Relaxed structures from a DFT study of BCl3 adsorbed on hydroxylated monoclinic HfO2(-111), with 2.3 terminal OH, 2.3 bridging OH and 2.3 H2O per nm²

They can include metastable forms and reference structures, such as a clean host or a free molecule. Learned potentials proposed many of the starting structures, and made any amorphous part.

A slab (BCl3H24Hf36O84), relaxed in r2SCAN+rVV10 with the first 54 atoms held:
148
Lattice="11.8704 0 0 -4.9449 11.0328 0 0 0 32" pbc="T T F"
H 5.781 0.335 5.001
H 0.175 4.016 5.002
H 6.436 7.677 5
H 2.74 1.61 5.149
H 3.403 8.965 5.148
O 3.085 2.509 5.249
H 2.27 3.106 5.204
H 9.008 5.277 5.155
O -2.521 6.178 5.25
H 8.532 6.772 5.204
O 3.746 9.864 5.249
H 2.93 10.46 5.204
O 6.57 0.337 5.549
O 7.226 7.679 5.548
O 0.965 4.016 5.55
H 7.351 2.435 5.778
H 1.745 6.111 5.779
H -3.86 9.795 5.774
O 7.866 3.129 6.224
O 2.26 6.805 6.224
O -3.345 10.486 6.223
O 10.631 0.476 6.784
O 5.026 4.154 6.785
O -0.58 7.831 6.784
O 4.208 0.469 6.934
O -1.397 4.146 6.936
O 4.867 7.824 6.936
Hf 9.511 2.274 7.338
Hf 3.906 5.952 7.338
Hf -1.699 9.63 7.337
Hf 3.778 2.548 7.42
Hf -1.828 6.225 7.42
Hf 4.438 9.903 7.42
O 8.237 0.675 7.487
O 2.632 4.353 7.487
O -2.974 8.031 7.483
Hf 6.253 0.118 7.598
O 1.75 1.951 7.561
Hf 0.649 3.796 7.598
O 8.016 5.628 7.565
Hf 6.913 7.473 7.598
O 2.41 9.307 7.561
Hf 0.501 0.396 7.899
Hf 6.766 4.074 7.9
Hf 1.161 7.751 7.899
O 5.815 2.093 8.199
O 0.21 5.771 8.199
O 6.476 9.449 8.198
O -0.583 2.231 8.48
O 5.682 5.909 8.48
O 0.077 9.586 8.479
O 8.479 3.11 8.806
O 2.873 6.789 8.806
O -2.731 10.466 8.805
O 3.741 2.862 9.456
O -1.862 6.53 9.46
O 4.406 10.203 9.461
O 6.619 0.157 9.839
O 1.014 3.847 9.834
O 7.285 7.539 9.854
O 0.205 0.284 10.026
O 6.466 3.976 10.025
O 0.861 7.646 10.021
Hf 5.46 2.003 10.362
Hf -0.139 5.67 10.361
Hf 6.116 9.35 10.36
O 4.203 0.416 10.582
Hf -0.269 2.299 10.609
O -1.406 4.091 10.578
Hf 6 5.986 10.647
O 4.862 7.768 10.581
Hf 0.394 9.643 10.611
O 9.651 1.673 10.826
Hf 8.507 3.487 10.807
O 4.053 5.366 10.839
Hf 2.909 7.163 10.819
O -1.575 9.042 10.815
Hf -2.692 10.854 10.797
Hf 8.388 0.097 11.036
Hf 2.792 3.786 11.039
Hf -2.806 7.444 11.045
O 1.768 1.818 11.368
O 8.032 5.486 11.383
O 2.428 9.156 11.389
O 7.23 1.938 11.559
O 1.634 5.618 11.573
O -3.979 9.302 11.628
O 4.497 2.912 11.942
O -1.094 6.583 11.947
O 5.164 10.224 11.959
O -0.238 2.698 12.609
O 0.398 9.995 12.617
O 6.046 6.405 12.666
O 8.835 3.548 12.927
O -2.371 10.929 12.914
O 3.255 7.231 12.969
O 8.025 0.012 13.159
O 2.43 3.675 13.193
O -3.165 7.364 13.187
Hf 1.476 1.73 13.483
Hf 7.755 5.37 13.511
Hf 2.141 9.062 13.513
Hf -3.612 9.357 13.729
O 0.199 0.175 13.767
Hf 7.584 1.966 13.784
O 6.494 3.796 13.825
Hf 2.006 5.659 13.808
O 0.89 7.507 13.825
O 5.585 1.404 13.885
O 0.024 5.1 13.946
Hf 4.471 3.232 13.991
Hf -1.136 6.904 13.994
Hf 5.128 10.63 13.974
Hf -1.268 3.513 14.1
Hf -0.613 10.855 14.086
Hf 4.998 7.196 14.205
O 6.369 8.799 14.162
O 9.635 1.635 14.432
O 4.055 5.279 14.442
O -1.631 8.982 14.483
O 9.497 5.291 14.614
O 3.892 9.033 14.582
O 3.176 1.593 14.667
O 0.403 2.645 15.174
O 6.73 6.219 15.15
O 1.039 10.015 15.183
H 0.916 3.33 15.631
H 1.555 10.732 15.602
O 7.263 1.575 15.806
O 1.736 5.508 15.857
H 1.983 0.37 15.971
O -3.433 10.548 15.975
O 5.091 3.033 16.142
O -0.428 6.919 16.142
H 5.901 2.434 16.162
H 0.421 6.367 16.184
O 5.577 10.574 16.222
H -0.154 7.827 16.329
H 6.528 10.747 16.344
H 8.037 1.604 16.376
H 2.525 5.567 16.405
B 6.859 6.471 16.486
H 5.438 9.661 16.532
H 5.414 3.851 16.559
H -2.989 9.96 16.601
Cl 5.054 7.372 16.912
Cl 8.193 7.701 16.927
Cl 6.988 5.026 17.62

A slab (BCl3H24Hf36O84), relaxed in r2SCAN+rVV10 with the first 54 atoms held:
148
Lattice="11.8704 0 0 -4.9449 11.0328 0 0 0 32" pbc="T T F"
H 5.781 0.335 5.001
H 0.175 4.016 5.002
H 6.436 7.677 5
H 2.74 1.61 5.149
H 3.403 8.965 5.148
O 3.085 2.509 5.249
H 2.27 3.106 5.204
H 9.008 5.277 5.155
O -2.521 6.178 5.25
H 8.532 6.772 5.204
O 3.746 9.864 5.249
H 2.93 10.46 5.204
O 6.57 0.337 5.549
O 7.226 7.679 5.548
O 0.965 4.016 5.55
H 7.351 2.435 5.778
H 1.745 6.111 5.779
H -3.86 9.795 5.774
O 7.866 3.129 6.224
O 2.26 6.805 6.224
O -3.345 10.486 6.223
O 10.631 0.476 6.784
O 5.026 4.154 6.785
O -0.58 7.831 6.784
O 4.208 0.469 6.934
O -1.397 4.146 6.936
O 4.867 7.824 6.936
Hf 9.511 2.274 7.338
Hf 3.906 5.952 7.338
Hf -1.699 9.63 7.337
Hf 3.778 2.548 7.42
Hf -1.828 6.225 7.42
Hf 4.438 9.903 7.42
O 8.237 0.675 7.487
O 2.632 4.353 7.487
O -2.974 8.031 7.483
Hf 6.253 0.118 7.598
O 1.75 1.951 7.561
Hf 0.649 3.796 7.598
O 8.016 5.628 7.565
Hf 6.913 7.473 7.598
O 2.41 9.307 7.561
Hf 0.501 0.396 7.899
Hf 6.766 4.074 7.9
Hf 1.161 7.751 7.899
O 5.815 2.093 8.199
O 0.21 5.771 8.199
O 6.476 9.449 8.198
O -0.583 2.231 8.48
O 5.682 5.909 8.48
O 0.077 9.586 8.479
O 8.479 3.11 8.806
O 2.873 6.789 8.806
O -2.731 10.466 8.805
O 4.41 10.228 9.44
O 3.735 2.858 9.45
O -1.859 6.53 9.464
O 6.611 0.161 9.834
O 1.021 3.837 9.836
O 7.285 7.537 9.844
O 0.203 0.285 10.027
O 6.475 3.994 10.021
O 0.857 7.643 10.024
Hf 5.466 2.004 10.338
Hf -0.126 5.658 10.335
Hf 6.115 9.348 10.345
O 4.847 7.76 10.518
O 4.211 0.416 10.59
Hf -0.25 2.279 10.646
O -1.392 4.087 10.569
Hf 5.986 5.992 10.643
Hf 0.377 9.653 10.635
Hf 8.518 3.51 10.799
Hf 2.906 7.17 10.81
O -1.572 9.035 10.811
Hf -2.695 10.865 10.822
O 9.669 1.676 10.875
O 4.044 5.368 10.864
Hf 8.382 0.105 11.004
Hf 2.773 3.765 11.047
Hf -2.822 7.467 11.035
O 1.787 1.801 11.415
O 8.044 5.515 11.387
O 2.395 9.175 11.378
O 7.24 1.966 11.531
O 1.628 5.622 11.586
O -3.982 9.296 11.598
O 4.506 2.915 11.898
O -1.078 6.566 11.942
O 5.062 10.116 11.913
O -0.184 2.77 12.628
O 6.088 6.511 12.641
O 0.344 9.95 12.686
O 8.867 3.592 12.91
O -2.269 10.877 12.944
O 3.246 7.278 12.959
O 8.035 0.064 13.134
O 2.41 3.663 13.188
O -3.084 7.461 13.208
O 0.088 0.188 13.285
Hf 7.748 5.441 13.498
Hf 2.145 9.087 13.494
Hf 1.473 1.654 13.62
Hf 7.622 2.029 13.748
O 6.524 3.858 13.701
Hf -3.679 9.444 13.731
Hf 2.052 5.645 13.796
O 5.652 1.445 13.866
Hf 4.493 3.284 13.893
Hf -1.056 6.838 13.917
O 0.927 7.487 13.929
Hf 5.116 10.668 13.893
O 0.051 5.117 14.008
Hf -1.261 3.534 14.072
O 4.122 5.291 14.236
Hf 4.981 7.25 14.199
O 6.347 8.87 14.199
Hf -0.545 10.987 14.19
O 9.636 1.68 14.429
O 3.302 1.722 14.61
O -2.361 5.34 14.603
O 3.897 9.105 14.571
O -1.608 8.942 14.755
O 1.172 10.068 15.12
O 0.334 2.651 15.221
O 6.645 6.219 15.179
O -3.548 11.003 15.256
H 0.847 3.342 15.67
H 1.658 10.665 15.703
O 7.296 1.933 15.808
H 7.173 6.723 15.815
O 2.033 5.293 15.864
H 6.872 10.913 15.904
H 2.015 0.021 15.997
O 5.87 10.953 16.023
H 5.996 2.851 16.146
O 5.199 3.465 16.064
H 5.579 4.36 16.074
H 10.652 0.866 16.15
H 2.702 4.678 16.186
H 3.187 6.45 16.243
O 3.976 7.077 16.243
B -1.646 8.763 16.153
H 8.064 1.982 16.383
H 3.649 7.951 16.493
Cl -0.551 7.34 16.668
Cl -3.402 8.375 16.754
Cl -1.096 10.402 17

A slab (BCl3H24Hf36O84), relaxed in r2SCAN+rVV10 with the first 54 atoms held:
148
Lattice="11.8704 0 0 -4.9449 11.0328 0 0 0 32" pbc="T T F"
H 5.781 0.335 5.001
H 0.175 4.016 5.002
H 6.436 7.677 5
H 2.74 1.61 5.149
H 3.403 8.965 5.148
O 3.085 2.509 5.249
H 2.27 3.106 5.204
H 9.008 5.277 5.155
O -2.521 6.178 5.25
H 8.532 6.772 5.204
O 3.746 9.864 5.249
H 2.93 10.46 5.204
O 6.57 0.337 5.549
O 7.226 7.679 5.548
O 0.965 4.016 5.55
H 7.351 2.435 5.778
H 1.745 6.111 5.779
H -3.86 9.795 5.774
O 7.866 3.129 6.224
O 2.26 6.805 6.224
O -3.345 10.486 6.223
O 10.631 0.476 6.784
O 5.026 4.154 6.785
O -0.58 7.831 6.784
O 4.208 0.469 6.934
O -1.397 4.146 6.936
O 4.867 7.824 6.936
Hf 9.511 2.274 7.338
Hf 3.906 5.952 7.338
Hf -1.699 9.63 7.337
Hf 3.778 2.548 7.42
Hf -1.828 6.225 7.42
Hf 4.438 9.903 7.42
O 8.237 0.675 7.487
O 2.632 4.353 7.487
O -2.974 8.031 7.483
Hf 6.253 0.118 7.598
O 1.75 1.951 7.561
Hf 0.649 3.796 7.598
O 8.016 5.628 7.565
Hf 6.913 7.473 7.598
O 2.41 9.307 7.561
Hf 0.501 0.396 7.899
Hf 6.766 4.074 7.9
Hf 1.161 7.751 7.899
O 5.815 2.093 8.199
O 0.21 5.771 8.199
O 6.476 9.449 8.198
O -0.583 2.231 8.48
O 5.682 5.909 8.48
O 0.077 9.586 8.479
O 8.479 3.11 8.806
O 2.873 6.789 8.806
O -2.731 10.466 8.805
O 3.739 2.859 9.454
O -1.861 6.531 9.457
O 4.404 10.201 9.461
O 6.617 0.159 9.834
O 1.017 3.842 9.837
O 7.282 7.53 9.847
O 0.205 0.287 10.023
O 6.467 3.977 10.024
O 0.861 7.647 10.021
Hf 6.12 9.346 10.35
Hf 5.462 2.001 10.353
Hf -0.136 5.669 10.357
O 4.201 0.414 10.575
Hf -0.265 2.296 10.619
O -1.398 4.088 10.584
O 4.865 7.77 10.597
Hf 0.39 9.646 10.614
Hf 6 5.979 10.653
O 9.653 1.676 10.819
Hf 8.511 3.489 10.808
O 4.049 5.364 10.84
Hf 2.909 7.164 10.817
O -1.571 9.039 10.827
Hf -2.694 10.855 10.801
Hf 8.382 0.11 11.028
Hf 2.787 3.78 11.04
Hf -2.809 7.442 11.036
O 1.767 1.808 11.388
O 8.042 5.485 11.382
O 2.427 9.162 11.383
O 7.234 1.943 11.55
O 1.635 5.623 11.567
O -3.986 9.299 11.6
O 4.497 2.899 11.93
O -1.101 6.57 11.94
O 5.175 10.257 11.953
O -0.239 2.671 12.63
O 0.404 10.03 12.62
O 6.047 6.369 12.668
O 8.861 3.543 12.935
O -2.373 10.911 12.928
O 3.256 7.252 12.975
O 8.029 0.02 13.148
O 2.418 3.675 13.183
O -3.159 7.362 13.189
Hf 1.488 1.716 13.526
Hf 7.757 5.369 13.513
Hf 2.132 9.076 13.499
Hf -3.628 9.341 13.724
O 0.229 0.14 13.84
Hf 7.605 1.971 13.792
O 6.504 3.798 13.767
Hf 2.013 5.663 13.8
O 0.877 7.517 13.764
O 5.623 1.405 13.926
Hf 5.147 10.611 13.942
Hf 4.478 3.231 13.96
O 0.031 5.103 13.968
Hf -1.121 6.901 13.976
Hf -1.254 3.507 14.115
O 6.311 8.776 14.066
Hf -0.612 10.878 14.1
Hf 4.991 7.18 14.208
O 9.651 1.604 14.446
O 4.053 5.259 14.393
O -1.612 8.991 14.497
O 3.225 1.629 14.627
O -2.37 5.299 14.632
O 3.864 9.075 14.609
O 0.4 2.635 15.173
O 6.691 6.184 15.183
O 1.028 9.992 15.196
H 1.542 10.678 15.654
O 7.314 1.792 15.841
H 0.916 3.203 15.759
O 1.784 5.717 15.848
H 7.155 6.633 15.902
O -3.645 9.455 15.955
O 5.186 3.299 16.117
O -0.419 7.018 16.125
H 6.001 2.709 16.183
H 5.52 4.203 16.21
H 0.448 6.484 16.177
H -0.142 7.938 16.24
H -2.715 9.246 16.15
H 8.102 1.796 16.392
H 2.575 5.794 16.39
O 4.51 7.386 16.436
H 4.137 8.285 16.413
Cl 5.815 10.529 16.72
H 5.28 7.443 17.043
B 7.468 9.697 17.158
Cl 7.093 8.015 17.986
Cl -3.475 10.742 18.324

A slab (BCl3H24Hf36O84), relaxed in r2SCAN+rVV10 with the first 54 atoms held:
148
Lattice="11.8704 0 0 -4.9449 11.0328 0 0 0 32" pbc="T T F"
H 5.781 0.335 5.001
H 0.175 4.016 5.002
H 6.436 7.677 5
H 2.74 1.61 5.149
H 3.403 8.965 5.148
O 3.085 2.509 5.249
H 2.27 3.106 5.204
H 9.008 5.277 5.155
O -2.521 6.178 5.25
H 8.532 6.772 5.204
O 3.746 9.864 5.249
H 2.93 10.46 5.204
O 6.57 0.337 5.549
O 7.226 7.679 5.548
O 0.965 4.016 5.55
H 7.351 2.435 5.778
H 1.745 6.111 5.779
H -3.86 9.795 5.774
O 7.866 3.129 6.224
O 2.26 6.805 6.224
O -3.345 10.486 6.223
O 10.631 0.476 6.784
O 5.026 4.154 6.785
O -0.58 7.831 6.784
O 4.208 0.469 6.934
O -1.397 4.146 6.936
O 4.867 7.824 6.936
Hf 9.511 2.274 7.338
Hf 3.906 5.952 7.338
Hf -1.699 9.63 7.337
Hf 3.778 2.548 7.42
Hf -1.828 6.225 7.42
Hf 4.438 9.903 7.42
O 8.237 0.675 7.487
O 2.632 4.353 7.487
O -2.974 8.031 7.483
Hf 6.253 0.118 7.598
O 1.75 1.951 7.561
Hf 0.649 3.796 7.598
O 8.016 5.628 7.565
Hf 6.913 7.473 7.598
O 2.41 9.307 7.561
Hf 0.501 0.396 7.899
Hf 6.766 4.074 7.9
Hf 1.161 7.751 7.899
O 5.815 2.093 8.199
O 0.21 5.771 8.199
O 6.476 9.449 8.198
O -0.583 2.231 8.48
O 5.682 5.909 8.48
O 0.077 9.586 8.479
O 8.479 3.11 8.806
O 2.873 6.789 8.806
O -2.731 10.466 8.805
O 3.738 2.854 9.454
O -1.869 6.525 9.458
O 4.406 10.201 9.465
O 6.619 0.158 9.837
O 1.014 3.835 9.834
O 7.281 7.532 9.847
O 0.206 0.285 10.023
O 6.468 3.978 10.024
O 0.86 7.646 10.021
Hf 5.464 2 10.356
Hf -0.139 5.667 10.354
Hf 6.121 9.348 10.352
O 4.201 0.414 10.58
Hf -0.265 2.291 10.62
O -1.397 4.089 10.604
O 4.864 7.77 10.597
Hf 0.39 9.646 10.608
Hf 5.998 5.98 10.651
O 9.649 1.677 10.813
Hf 8.508 3.489 10.81
O 4.051 5.357 10.835
Hf 2.909 7.157 10.816
O -1.575 9.042 10.818
Hf -2.696 10.853 10.804
Hf 8.384 0.11 11.036
Hf 2.786 3.772 11.036
Hf -2.813 7.448 11.037
O 1.767 1.805 11.394
O 8.034 5.488 11.393
O 2.432 9.157 11.381
O 7.234 1.944 11.55
O 1.629 5.61 11.561
O -3.988 9.299 11.613
O 4.499 2.899 11.931
O -1.094 6.6 11.927
O 5.194 10.267 11.962
O -0.252 2.624 12.633
O 0.409 10.022 12.612
O 6.038 6.393 12.67
O 8.851 3.542 12.94
O -2.376 10.912 12.936
O 3.238 7.208 12.951
O 8.026 0.024 13.153
O 2.424 3.667 13.176
O -3.162 7.357 13.195
Hf 1.483 1.712 13.543
Hf 7.751 5.374 13.524
Hf 2.135 9.058 13.487
Hf 7.606 1.972 13.797
O 6.494 3.807 13.762
Hf 2 5.639 13.789
O 0.897 7.493 13.83
Hf -3.604 9.336 13.751
O 0.244 0.134 13.926
O 5.625 1.41 13.925
O 0.002 5.088 13.874
Hf 4.476 3.233 13.965
Hf -1.122 6.887 13.958
Hf 5.152 10.6 13.955
Hf -1.259 3.495 14.109
Hf -0.6 10.876 14.092
Hf 4.981 7.187 14.199
O 6.345 8.778 14.151
O 4.03 5.275 14.432
O 9.657 1.597 14.457
O -1.564 8.972 14.452
O 3.896 9.032 14.487
O 3.233 1.628 14.629
O -2.374 5.299 14.642
O 0.419 2.696 15.176
O 6.663 6.186 15.188
O 1.041 9.985 15.185
H 0.928 3.394 15.626
H 1.566 10.644 15.667
O 7.318 1.841 15.845
O 1.651 5.385 15.829
H 7.059 6.64 15.938
O -3.494 9.424 15.979
O 5.178 3.308 16.121
O -0.417 6.95 16.137
H 6.008 2.737 16.188
H 5.481 4.222 16.227
H 0.367 6.307 16.18
H 0 7.823 16.2
H -2.619 9.078 16.201
H 8.101 1.789 16.401
H 2.415 5.428 16.412
H 7.71 9.112 16.646
Cl 5.208 10.439 16.828
Cl 4.285 7.402 16.869
O 6.728 8.33 17.66
B 5.375 8.768 17.735
H 7.05 8.091 18.535
Cl 4.761 8.947 19.436

A slab (H24Hf36O84), relaxed in r2SCAN+rVV10 with the first 54 atoms held:
144
Lattice="11.8704 0 0 -4.9449 11.0328 0 0 0 28" pbc="T T F"
H 5.781 0.335 5.001
H 0.175 4.016 5.002
H 6.436 7.677 5
H 2.74 1.61 5.149
H 3.403 8.965 5.148
O 3.085 2.509 5.249
H 2.27 3.106 5.204
H 9.008 5.277 5.155
O -2.521 6.178 5.25
H 8.532 6.772 5.204
O 3.746 9.864 5.249
H 2.93 10.46 5.204
O 6.57 0.337 5.549
O 0.965 4.016 5.55
O 7.226 7.679 5.548
H 7.351 2.435 5.778
H 1.745 6.111 5.779
H -3.86 9.795 5.774
O 7.866 3.129 6.224
O 2.26 6.805 6.224
O -3.345 10.486 6.223
O 10.631 0.476 6.784
O 5.026 4.154 6.785
O -0.58 7.831 6.784
O 4.208 0.469 6.934
O -1.397 4.146 6.936
O 4.867 7.824 6.936
Hf 9.511 2.274 7.338
Hf 3.906 5.952 7.338
Hf -1.699 9.63 7.337
Hf 3.778 2.548 7.42
Hf -1.828 6.225 7.42
Hf 4.438 9.903 7.42
O 8.237 0.675 7.487
O 2.632 4.353 7.487
O -2.974 8.031 7.483
Hf 6.253 0.118 7.598
O 1.75 1.951 7.561
Hf 0.649 3.796 7.598
O 8.016 5.628 7.565
Hf 6.913 7.473 7.598
O 2.41 9.307 7.561
Hf 0.501 0.396 7.899
Hf 6.766 4.074 7.9
Hf 1.161 7.751 7.899
O 5.815 2.093 8.199
O 0.21 5.771 8.199
O 6.476 9.449 8.198
O -0.583 2.231 8.48
O 5.682 5.909 8.48
O 0.077 9.586 8.479
O 8.479 3.11 8.806
O 2.873 6.789 8.806
O -2.731 10.466 8.805
O 3.742 2.859 9.452
O -1.861 6.532 9.46
O 4.409 10.22 9.465
O 6.62 0.154 9.839
O 1.013 3.846 9.834
O 7.29 7.546 9.839
O 0.204 0.285 10.025
O 6.464 3.969 10.024
O 0.865 7.651 10.022
Hf 5.467 1.997 10.355
Hf -0.138 5.671 10.358
Hf 6.115 9.349 10.352
O 4.857 7.773 10.537
O 4.206 0.41 10.582
Hf -0.273 2.297 10.613
O -1.404 4.095 10.589
Hf 6.013 5.978 10.614
Hf 0.39 9.641 10.62
O 9.651 1.676 10.839
Hf 8.502 3.506 10.833
Hf 2.916 7.173 10.819
O -1.578 9.043 10.829
Hf -2.69 10.856 10.795
O 4.06 5.364 10.856
Hf 8.387 0.101 11.042
Hf 2.79 3.783 11.029
Hf -2.817 7.43 11.044
O 1.766 1.813 11.375
O 8.026 5.499 11.386
O 2.428 9.168 11.396
O 7.232 1.926 11.559
O 1.633 5.622 11.566
O -3.987 9.31 11.622
O 4.48 2.877 11.933
O -1.088 6.599 11.941
O 5.172 10.224 11.977
O -0.238 2.674 12.617
O 6.066 6.495 12.585
O 0.404 9.993 12.64
O 8.845 3.543 12.945
O 3.237 7.255 12.949
O -2.365 10.935 12.926
O 8.033 0 13.194
O 2.424 3.679 13.175
O -3.15 7.383 13.196
Hf 1.487 1.748 13.506
Hf 2.171 9.05 13.528
Hf 7.674 5.445 13.626
O 6.469 3.797 13.682
Hf -3.613 9.367 13.708
Hf 7.603 1.988 13.779
Hf 2.001 5.673 13.778
O 0.226 0.187 13.875
O 0.005 5.109 13.897
O 0.888 7.518 13.866
O 5.612 1.413 13.956
Hf 4.471 3.241 13.962
Hf -1.14 6.888 13.979
Hf 5.145 10.627 13.98
Hf -1.275 3.517 14.092
Hf -0.6 10.873 14.096
Hf 5.088 7.147 14.161
O 6.371 8.832 14.174
O 9.654 1.617 14.441
O 4.008 5.294 14.408
O -2.372 5.31 14.639
O -1.662 9.011 14.559
O 3.208 1.624 14.667
O 3.896 8.998 14.682
O 6.56 6.19 15.106
O 0.419 2.692 15.176
O 1.028 9.995 15.219
H 0.922 3.418 15.589
H 1.54 10.69 15.662
O 7.339 1.896 15.839
O 1.68 5.408 15.831
H 5.622 4.363 16.044
O 5.249 3.462 16.087
O -3.58 10.051 16.075
H -3.438 11.007 16.148
H 6.049 2.857 16.172
H 0.378 6.338 16.193
O -0.421 6.955 16.156
H -0.037 7.843 16.213
H -2.74 9.621 16.305
O 5.448 10.471 16.309
H 8.149 1.894 16.357
H 2.474 5.378 16.373
H 4.845 9.715 16.396
H 6.339 10.111 16.454
